Relaxed crystal structures

CeMgPt (P-62m), relaxed in r2SCAN:
{"group": "P-62m", "cell": {"a": 7.587, "c": 4.087}, "sites": [["Ce", "3g", 0.5838, 0, 0.5], ["Mg", "3f", 0.2369, 0, 0], ["Pt", "2c", "1/3", "2/3", 0], ["Pt", "1b", 0, 0, 0.5]]}

LuMgPt (P-62m), relaxed in r2SCAN:
{"group": "P-62m", "cell": {"a": 7.214, "c": 4.04}, "sites": [["Lu", "3g", 0.5914, 0, 0.5], ["Mg", "3f", 0.2475, 0, 0], ["Pt", "2c", "1/3", "2/3", 0], ["Pt", "1b", 0, 0, 0.5]]}

LuMgPt (Pnma), relaxed in r2SCAN:
{"group": "Pnma", "cell": {"a": 6.924, "b": 4.152, "c": 8.447}, "sites": [["Lu", "4c", 0.0396, 0.25, 0.173], ["Mg", "4c", 0.1344, 0.25, 0.5593], ["Pt", "4c", 0.2448, 0.25, 0.872]]}

ScMgPt (Pnma), relaxed in r2SCAN:
{"group": "Pnma", "cell": {"a": 6.641, "b": 4.148, "c": 8.253}, "sites": [["Sc", "4c", 0.0345, 0.25, 0.1699], ["Mg", "4c", 0.1385, 0.25, 0.5601], ["Pt", "4c", 0.2365, 0.25, 0.8752]]}
